Relaxed surfaces of Pt8Hf (I4/mmm)

Miller indices refer to the conventional cell with roughly a = 8.4 Å, c = 4.0 Å. A slab's termination, or an adsorbate's site, needn't be the most stable one. Unless it was free, the lattice is the bulk crystal's, which may come from another functional.

A (301) slab (4 Hf and 32 Pt atoms), relaxed in RPBE:
36
Lattice="8.5424 0 0 4.2712 7.3827 0 0 0 21.9996" pbc="T T F"
Pt 8.542 1.634 7.501
Pt 2.843 1.656 7.504
Pt 5.7 1.656 7.504
Pt 5.682 6.576 7.477
Pt 11.403 6.576 7.477
Hf 4.271 4.104 7.551
Pt 7.116 4.096 7.589
Pt 9.968 4.096 7.589
Pt 8.542 6.596 7.587
Hf 8.542 0.005 9.764
Pt 4.271 2.472 9.781
Pt 2.873 4.946 9.793
Pt 5.669 4.946 9.793
Pt 7.136 2.44 9.868
Pt 9.949 2.44 9.868
Pt 8.542 4.939 9.922
Pt 7.1 7.381 9.89
Pt 9.985 7.381 9.89
Pt 1.406 0.834 12.131
Pt 7.136 0.834 12.131
Pt 2.829 3.276 12.11
Pt 5.714 3.276 12.11
Pt 4.271 5.718 12.078
Pt 4.271 0.802 12.219
Hf 8.542 3.269 12.236
Pt 7.145 5.711 12.206
Pt 9.94 5.711 12.206
Pt 4.271 4.061 14.412
Pt 5.697 6.561 14.411
Hf 8.542 6.553 14.449
Pt 11.388 6.561 14.411
Pt 2.843 1.618 14.496
Pt 5.7 1.618 14.496
Pt 8.542 1.64 14.499
Pt 7.132 4.081 14.522
Pt 9.953 4.081 14.522

A (301) slab with H added as an adsorbate (1 H, 4 Hf and 32 Pt atoms), relaxed in RPBE with the first 18 atoms held:
37
Lattice="4.2712 7.3827 0 -4.2712 7.3827 0 0 0 21.9996" pbc="T T F"
Pt -2.861 6.576 6.227
Pt 2.861 6.576 6.227
Pt 0 1.634 6.251
Pt -1.426 4.096 6.339
Pt 1.426 4.096 6.339
Pt 0 6.596 6.337
Pt -1.428 9.039 6.254
Pt 1.428 9.039 6.254
Hf 0 11.487 6.301
Hf 0 0.005 8.514
Pt 0 9.855 8.531
Pt -1.398 12.329 8.543
Pt 1.398 12.329 8.543
Pt -1.406 2.44 8.618
Pt 1.406 2.44 8.618
Pt -1.443 7.381 8.64
Pt 1.443 7.381 8.64
Pt 0 4.939 8.672
Pt -2.877 8.2 10.895
Pt 2.852 8.205 10.889
Pt -1.448 10.639 10.886
Pt 1.434 10.653 10.873
Pt 0.006 13.099 10.855
Hf -0.008 3.263 10.985
Pt -1.406 5.709 10.963
Pt 1.392 5.702 10.954
Pt -0.014 8.18 10.973
Pt -0.048 1.642 13.245
Pt -2.886 6.512 13.224
Hf 0.01 6.524 13.187
Pt 2.822 6.546 13.181
Pt 1.409 8.983 13.248
Pt -0.018 11.437 13.189
Pt -1.415 4.07 13.282
Pt 1.385 4.079 13.287
Pt -1.445 9.019 13.298
H -1.912 7.6 14.257

A (301) slab with H added as an adsorbate (1 H, 4 Hf and 32 Pt atoms), relaxed in RPBE with the first 18 atoms held:
37
Lattice="4.2712 7.3827 0 -4.2712 7.3827 0 0 0 21.9996" pbc="T T F"
Pt -2.861 6.576 6.227
Pt 2.861 6.576 6.227
Pt 0 1.634 6.251
Pt -1.426 4.096 6.339
Pt 1.426 4.096 6.339
Pt 0 6.596 6.337
Pt -1.428 9.039 6.254
Pt 1.428 9.039 6.254
Hf 0 11.487 6.301
Hf 0 0.005 8.514
Pt 0 9.855 8.531
Pt -1.398 12.329 8.543
Pt 1.398 12.329 8.543
Pt -1.406 2.44 8.618
Pt 1.406 2.44 8.618
Pt -1.443 7.381 8.64
Pt 1.443 7.381 8.64
Pt 0 4.939 8.672
Pt 0.019 13.102 10.836
Pt -2.84 8.213 10.891
Pt 2.892 8.209 10.911
Pt 1.465 10.641 10.891
Pt -1.416 10.657 10.868
Hf 0.021 3.268 10.988
Pt -1.375 5.712 10.957
Pt 1.421 5.712 10.96
Pt 0.041 8.186 10.97
Hf 0.038 6.542 13.199
Pt 2.903 6.543 13.177
Pt -2.796 6.553 13.184
Pt -1.376 8.996 13.237
Pt 0.047 11.457 13.182
Pt 0.062 1.637 13.255
Pt -1.347 4.098 13.289
Pt 1.452 4.08 13.275
Pt 1.479 8.991 13.349
H 1.5 8.876 14.904

A (301) slab with H added as an adsorbate (1 H, 4 Hf and 32 Pt atoms), relaxed in RPBE with the first 18 atoms held:
37
Lattice="4.2712 7.3827 0 -4.2712 7.3827 0 0 0 21.9996" pbc="T T F"
Pt -2.861 6.576 6.227
Pt 2.861 6.576 6.227
Pt 0 1.634 6.251
Pt -1.426 4.096 6.339
Pt 1.426 4.096 6.339
Pt 0 6.596 6.337
Pt -1.428 9.039 6.254
Pt 1.428 9.039 6.254
Hf 0 11.487 6.301
Hf 0 0.005 8.514
Pt 0 9.855 8.531
Pt -1.398 12.329 8.543
Pt 1.398 12.329 8.543
Pt -1.406 2.44 8.618
Pt 1.406 2.44 8.618
Pt -1.443 7.381 8.64
Pt 1.443 7.381 8.64
Pt 0 4.939 8.672
Pt 0 13.098 10.838
Pt -2.859 8.216 10.897
Pt 2.859 8.216 10.897
Pt -1.441 10.657 10.877
Pt 1.441 10.657 10.877
Hf 0 3.269 10.988
Pt -1.399 5.712 10.958
Pt 1.399 5.712 10.958
Pt 0 8.187 10.974
Hf 0 6.53 13.196
Pt -2.849 6.551 13.183
Pt 2.849 6.551 13.183
Pt 0.001 11.503 13.21
Pt 0 1.635 13.262
Pt -1.391 4.087 13.286
Pt 1.391 4.087 13.285
Pt -1.462 8.971 13.284
Pt 1.462 8.971 13.283
H -0.002 9.842 14.054

A (301) slab with O added as an adsorbate (4 Hf, 1 O and 32 Pt atoms), relaxed in RPBE with the first 18 atoms held:
37
Lattice="4.2712 7.3827 0 -4.2712 7.3827 0 0 0 21.9996" pbc="T T F"
Pt -2.861 6.576 6.227
Pt 2.861 6.576 6.227
Pt 0 1.634 6.251
Pt -1.426 4.096 6.339
Pt 1.426 4.096 6.339
Pt 0 6.596 6.337
Pt -1.428 9.039 6.254
Pt 1.428 9.039 6.254
Hf 0 11.487 6.301
Hf 0 0.005 8.514
Pt 0 9.855 8.531
Pt -1.398 12.329 8.543
Pt 1.398 12.329 8.543
Pt -1.406 2.44 8.618
Pt 1.406 2.44 8.618
Pt -1.443 7.381 8.64
Pt 1.443 7.381 8.64
Pt 0 4.939 8.672
Pt 1.387 5.71 10.941
Pt -2.896 8.207 10.878
Pt 2.837 8.21 10.875
Pt -1.461 10.638 10.902
Pt 1.419 10.664 10.856
Pt 0.002 13.118 10.868
Hf -0.017 3.278 10.977
Pt -1.405 5.723 10.96
Pt -0.026 8.174 10.967
Pt -0.086 1.668 13.22
Pt -1.462 4.074 13.241
Pt -2.973 6.497 13.182
Pt 2.759 6.584 13.179
Pt 1.384 9.034 13.215
Pt -0.077 11.484 13.187
Pt 1.331 4.132 13.289
Hf -0.069 6.578 13.318
Pt -1.482 9.129 13.252
O -1.497 7.375 14.501

A (301) slab with O added as an adsorbate (4 Hf, 1 O and 32 Pt atoms), relaxed in RPBE with the first 18 atoms held:
37
Lattice="4.2712 7.3827 0 -4.2712 7.3827 0 0 0 21.9996" pbc="T T F"
Pt -2.861 6.576 6.227
Pt 2.861 6.576 6.227
Pt 0 1.634 6.251
Pt -1.426 4.096 6.339
Pt 1.426 4.096 6.339
Pt 0 6.596 6.337
Pt -1.428 9.039 6.254
Pt 1.428 9.039 6.254
Hf 0 11.487 6.301
Hf 0 0.005 8.514
Pt 0 9.855 8.531
Pt -1.398 12.329 8.543
Pt 1.398 12.329 8.543
Pt -1.406 2.44 8.618
Pt 1.406 2.44 8.618
Pt -1.443 7.381 8.64
Pt 1.443 7.381 8.64
Pt 0 4.939 8.672
Pt 0 13.114 10.803
Pt -2.865 8.218 10.888
Pt 2.865 8.218 10.888
Pt -1.448 10.652 10.891
Pt 1.448 10.652 10.891
Hf 0 3.291 10.98
Pt -1.397 5.731 10.953
Pt 1.397 5.731 10.953
Pt 0 8.19 10.97
Pt 0 1.683 13.23
Pt -2.865 6.578 13.155
Pt 2.865 6.578 13.155
Pt 0 11.546 13.168
Pt -1.402 4.128 13.275
Pt 1.402 4.128 13.275
Hf 0 6.561 13.294
Pt -1.468 9.1 13.292
Pt 1.468 9.1 13.292
O 0 8.155 14.535

A (301) slab with O added as an adsorbate (4 Hf, 1 O and 32 Pt atoms), relaxed in RPBE with the first 18 atoms held:
37
Lattice="4.2712 7.3827 0 -4.2712 7.3827 0 0 0 21.9996" pbc="T T F"
Pt -2.861 6.576 6.227
Pt 2.861 6.576 6.227
Pt 0 1.634 6.251
Pt -1.426 4.096 6.339
Pt 1.426 4.096 6.339
Pt 0 6.596 6.337
Pt -1.428 9.039 6.254
Pt 1.428 9.039 6.254
Hf 0 11.487 6.301
Hf 0 0.005 8.514
Pt 0 9.855 8.531
Pt -1.398 12.329 8.543
Pt 1.398 12.329 8.543
Pt -1.406 2.44 8.618
Pt 1.406 2.44 8.618
Pt -1.443 7.381 8.64
Pt 1.443 7.381 8.64
Pt 0 4.939 8.672
Pt 0 13.103 10.815
Pt -2.857 8.209 10.866
Pt 2.857 8.209 10.866
Pt -1.441 10.662 10.852
Pt 1.441 10.662 10.852
Hf 0 3.28 10.97
Pt -1.378 5.724 10.974
Pt 1.378 5.724 10.974
Pt 0 8.169 10.984
Pt -2.865 6.559 13.137
Pt 2.865 6.559 13.137
Pt 0 1.633 13.202
Pt -1.424 4.06 13.225
Pt 1.424 4.06 13.225
Pt -1.433 9.022 13.207
Pt 1.433 9.022 13.207
Pt 0 11.456 13.157
Hf 0 6.545 13.735
O 0 6.453 15.521
